Relaxed structures: Fm-3m Al(100) on C2/m CuAl(001)

3 cells of Al(100) on 1 of CuAl(001), with [001] along [010]; the film is strained by +2.1% and +0.0% in the plane and −1.0% along its normal. The learned potential PET-MAD placed the film on the substrate, for up to three pairs of terminations. DFT then relaxed up to 6 Å on each side of the interface, with the rest of the substrate held and the rest of the film rigid, and the same atoms of each slab alone.

The interface (33 Al and 15 Cu atoms), relaxed in r2SCAN+rVV10:
48
Lattice="4.0622 0 0 2.0311 5.966 0 0 0 40.32" pbc="T T F"
Cu 4.055 0.29 6.747
Al 2.024 1.685 6.741
Al 4.056 4.882 6.887
Cu 4.058 2.494 7.892
Cu 2.026 4.038 7.938
Al 4.062 0.186 9.234
Al 2.03 2.207 9.479
Al 4.058 4.18 9.725
Cu 2.03 0.324 10.94
Cu 4.061 1.933 10.973
Al 2.031 5.571 12.229
Al 2.031 2.684 12.28
Cu 4.062 4.128 12.254
Cu 2.031 0.349 13.532
Cu 4.062 1.987 13.6
Al 4.062 4.069 14.844
Al 4.062 0.113 15.059
Al 2.031 2.123 15.275
Cu 2.031 4.204 16.519
Cu 4.062 5.842 16.587
Al 4.062 3.511 17.834
Al 4.062 0.624 17.871
Cu 2.033 2.068 17.862
Cu 2.032 4.235 19.142
Cu 4.061 5.899 19.195
Al 2.032 2.014 20.467
Al 4.061 4.046 20.699
Al 4.061 0.088 20.796
Cu 4.064 2.084 22.133
Cu 2.03 3.904 22.154
Al 4.066 0.014 23.611
Al 2.038 1.955 23.71
Al 4.059 4.016 23.724
Al 2.034 0.003 25.633
Al 4.07 2.002 25.724
Al 2.03 3.96 25.719
Al 2.032 1.983 27.728
Al 4.068 3.984 27.725
Al 2.033 5.961 27.702
Al 4.064 1.987 29.753
Al 2.033 3.976 29.753
Al 4.064 5.964 29.753
Al 2.033 1.986 31.748
Al 4.064 3.975 31.748
Al 2.033 5.963 31.748
Al 4.065 1.985 33.762
Al 2.034 3.973 33.762
Al 4.065 5.962 33.762

The slab of C2/m CuAl(001) alone (15 Al and 15 Cu atoms), relaxed in r2SCAN+rVV10:
30
Lattice="4.0622 0 0 2.0311 5.966 0 0 0 28.8" pbc="T T F"
Cu 4.055 0.29 6.784
Al 2.024 1.685 6.778
Al 4.056 4.882 6.924
Cu 4.058 2.494 7.929
Cu 2.026 4.038 7.975
Al 4.062 0.186 9.271
Al 2.03 2.207 9.516
Al 4.058 4.18 9.762
Cu 2.03 0.324 10.977
Cu 4.061 1.933 11.01
Al 2.031 2.684 12.317
Cu 4.062 4.128 12.292
Al 2.031 5.571 12.266
Cu 2.031 0.349 13.57
Cu 4.062 1.987 13.637
Al 4.062 4.069 14.881
Al 4.062 0.113 15.097
Al 2.031 2.123 15.312
Cu 2.031 4.204 16.556
Cu 4.062 5.842 16.624
Al 4.062 0.621 17.948
Cu 2.03 2.062 17.892
Al 4.063 3.499 17.894
Cu 2.035 4.202 19.177
Cu 4.065 5.847 19.152
Al 2.037 1.897 20.509
Al 4.066 0.049 20.892
Al 4.065 4.26 20.88
Cu 4.066 2.193 21.964
Cu 2.035 3.749 22.005

The strained slab of Fm-3m Al(100) alone (18 Al atoms), relaxed in r2SCAN+rVV10:
18
Lattice="4.0622 0 0 2.0311 5.966 0 0 0 23.04" pbc="T T F"
Al 0.006 0.001 6.485
Al 2.037 1.989 6.485
Al 4.068 3.978 6.485
Al 2.037 0.001 8.475
Al 4.068 1.989 8.475
Al 2.037 3.978 8.475
Al 0.005 0.001 10.505
Al 2.037 1.99 10.505
Al 4.068 3.978 10.505
Al 2.036 0.001 12.522
Al 4.067 1.99 12.522
Al 2.036 3.978 12.522
Al 0.005 0 14.518
Al 2.036 1.989 14.518
Al 4.067 3.978 14.518
Al 4.069 1.988 16.532
Al 2.038 3.976 16.532
Al 4.069 5.965 16.532

The interface (33 Al and 15 Cu atoms), relaxed in r2SCAN+rVV10:
48
Lattice="4.0622 0 0 2.0311 5.966 0 0 0 40.32" pbc="T T F"
Al 4.059 0.045 6.761
Al 2.025 2.29 6.77
Al 4.056 4.137 7.126
Cu 2.03 0.354 8.325
Cu 4.059 1.963 8.362
Al 2.029 5.584 9.636
Al 2.029 2.708 9.672
Cu 4.058 4.15 9.702
Cu 2.029 0.366 10.961
Cu 4.06 1.979 10.985
Al 4.062 4.069 12.232
Al 4.062 0.113 12.448
Al 2.031 2.123 12.663
Cu 2.031 4.204 13.907
Cu 4.062 5.842 13.975
Al 4.062 3.508 15.227
Al 4.062 0.62 15.279
Cu 2.031 2.064 15.253
Cu 2.031 4.252 16.531
Cu 4.062 5.889 16.598
Al 2.034 2.005 17.827
Al 4.061 4.008 18.047
Al 4.065 0.056 18.262
Cu 4.062 2.139 19.526
Cu 2.031 3.775 19.564
Al 2.033 1.425 20.823
Cu 2.033 5.952 20.849
Al 4.063 4.525 20.859
Cu 4.065 2.151 22.124
Cu 2.034 3.809 22.155
Al 2.037 5.958 23.509
Al 2.035 1.938 23.736
Al 4.063 3.995 23.749
Al 4.066 5.946 25.612
Al 4.072 1.966 25.696
Al 2.028 3.961 25.703
Al 2.032 1.962 27.702
Al 4.071 3.96 27.708
Al 2.033 5.942 27.689
Al 4.066 1.964 29.732
Al 2.035 3.952 29.732
Al 4.066 5.941 29.732
Al 2.036 1.963 31.728
Al 4.067 3.951 31.728
Al 2.036 5.94 31.728
Al 4.068 1.961 33.742
Al 2.037 3.95 33.742
Al 4.068 5.939 33.742

The slab of C2/m CuAl(001) alone (15 Al and 15 Cu atoms), relaxed in r2SCAN+rVV10:
30
Lattice="4.0622 0 0 2.0311 5.966 0 0 0 28.8" pbc="T T F"
Al 4.059 0.045 6.784
Al 2.025 2.29 6.793
Al 4.056 4.137 7.149
Cu 2.03 0.354 8.348
Cu 4.059 1.963 8.385
Al 2.029 2.708 9.694
Cu 4.058 4.15 9.725
Al 2.029 5.584 9.659
Cu 2.029 0.366 10.984
Cu 4.06 1.979 11.008
Al 4.062 4.069 12.255
Al 4.062 0.113 12.471
Al 2.031 2.123 12.686
Cu 2.031 4.204 13.93
Cu 4.062 5.842 13.998
Al 4.062 0.62 15.302
Cu 2.031 2.064 15.276
Al 4.062 3.508 15.25
Cu 2.031 4.252 16.554
Cu 4.062 5.889 16.621
Al 2.023 1.982 17.883
Al 4.064 4.049 18.114
Al 4.058 0.054 18.275
Cu 4.057 2.124 19.512
Cu 2.033 3.777 19.541
Cu 2.031 5.94 20.821
Al 2.03 1.392 20.967
Al 4.062 4.543 21.008
Cu 4.062 2.276 22.028
Cu 2.031 3.628 22.05

The interface (33 Al and 15 Cu atoms), relaxed in r2SCAN+rVV10:
48
Lattice="4.0622 0 0 2.0311 5.966 0 0 0 40.32" pbc="T T F"
Cu 4.061 2.421 6.571
Cu 2.027 4.031 6.618
Al 4.059 0.181 7.697
Al 2.029 2.011 7.769
Al 4.056 4.26 8.107
Cu 2.03 0.346 9.437
Cu 4.06 1.959 9.434
Al 2.03 2.704 10.71
Cu 4.059 4.131 10.699
Al 2.031 5.558 10.657
Cu 2.031 0.349 11.964
Cu 4.062 1.987 12.032
Al 4.062 4.069 13.276
Al 4.062 0.113 13.491
Al 2.031 2.123 13.707
Cu 2.031 4.204 14.951
Cu 4.062 5.842 15.018
Al 4.062 0.62 16.322
Cu 2.031 2.064 16.296
Al 4.062 3.508 16.27
Cu 2.032 4.245 17.593
Cu 4.063 5.878 17.629
Al 2.036 1.98 18.858
Al 4.068 4.004 19.074
Al 4.064 0.044 19.329
Cu 4.066 2.102 20.527
Cu 2.039 3.817 20.54
Al 2.035 1.681 21.893
Al 4.072 4.239 21.917
Cu 2.037 5.949 22.063
Al 4.071 1.979 23.803
Al 2.045 3.952 23.807
Al 4.072 5.957 23.957
Al 2.043 1.986 25.889
Al 4.074 3.954 25.879
Al 2.046 5.954 25.921
Al 4.072 1.974 27.922
Al 2.05 3.966 27.915
Al 4.075 5.954 27.922
Al 2.047 1.977 29.967
Al 4.078 3.966 29.967
Al 2.047 5.955 29.967
Al 4.078 1.977 31.963
Al 2.047 3.965 31.963
Al 4.078 5.954 31.963
Al 2.048 1.975 33.977
Al 4.079 3.964 33.977
Al 2.048 5.952 33.977

The slab of C2/m CuAl(001) alone (15 Al and 15 Cu atoms), relaxed in r2SCAN+rVV10:
30
Lattice="4.0622 0 0 2.0311 5.966 0 0 0 28.8" pbc="T T F"
Cu 4.061 2.421 6.768
Cu 2.027 4.031 6.816
Al 4.059 0.181 7.894
Al 2.029 2.011 7.967
Al 4.056 4.26 8.304
Cu 2.03 0.346 9.634
Cu 4.06 1.959 9.632
Al 2.03 2.704 10.908
Cu 4.059 4.131 10.897
Al 2.031 5.558 10.855
Cu 2.031 0.349 12.162
Cu 4.062 1.987 12.229
Al 4.062 4.069 13.473
Al 4.062 0.113 13.689
Al 2.031 2.123 13.905
Cu 2.031 4.204 15.149
Cu 4.062 5.842 15.216
Al 4.062 0.62 16.52
Cu 2.031 2.064 16.494
Al 4.062 3.508 16.468
Cu 2.032 4.254 17.782
Cu 4.06 5.873 17.819
Al 2.022 2.008 19.038
Al 4.062 3.982 19.278
Al 4.058 0.044 19.514
Cu 4.06 2.142 20.825
Cu 2.032 3.701 20.878
Al 2.03 1.287 21.833
Al 4.063 4.507 21.993
Cu 2.03 5.893 21.997
